Relaxed surfaces of ZnMg3O4 (P63/mmc)

Miller indices refer to the conventional cell with roughly a = 6.9 Å, c = 4.2 Å. A slab's termination, or an adsorbate's site, needn't be the most stable one. Unless it was free, the lattice is the bulk crystal's, which may come from another functional.

A (0001) slab (18 Mg, 24 O and 6 Zn atoms), relaxed in r2SCAN+rVV10:
48
Lattice="6.9414 0 0 -3.4707 6.0115 0 0 0 24.864" pbc="T T F"
O 1.738 1.004 7.146
O 5.203 1.004 7.146
O 0 4.008 7.086
O 3.471 4.004 7.146
Mg 0 2.018 7.199
Zn 3.471 2.004 7.157
Mg -1.723 5.002 7.199
Mg 1.723 5.002 7.199
Zn 0 4.008 9.241
Mg 1.754 1.013 9.27
Mg 5.187 1.013 9.27
O 0 1.99 9.27
O 3.471 2.004 9.287
Mg 3.471 3.986 9.27
O -1.747 5.016 9.27
O 1.747 5.016 9.27
O 1.721 0.994 11.378
O 5.22 0.994 11.378
Mg 0 2.018 11.379
Zn 3.471 2.004 11.383
O 0 4.008 11.37
O 3.471 4.024 11.378
Mg -1.723 5.002 11.379
Mg 1.723 5.002 11.379
Mg 1.748 1.009 13.485
Mg 5.194 1.009 13.485
O 0 1.987 13.486
O 3.471 2.004 13.494
Zn 0 4.008 13.481
Mg 3.471 3.993 13.485
O -1.75 5.018 13.486
O 1.75 5.018 13.486
O 1.723 0.995 15.594
O 5.218 0.995 15.594
Mg 0 2.025 15.594
Zn 3.471 2.004 15.623
O 0 4.008 15.577
O 3.471 4.021 15.594
Mg -1.717 4.999 15.594
Mg 1.717 4.999 15.594
Mg 1.748 1.009 17.666
Mg 5.194 1.009 17.666
O 0 2.007 17.718
Zn 0 4.008 17.707
Mg 3.471 3.993 17.666
O -1.733 5.008 17.718
O 1.733 5.008 17.718
O 3.471 2.004 17.778
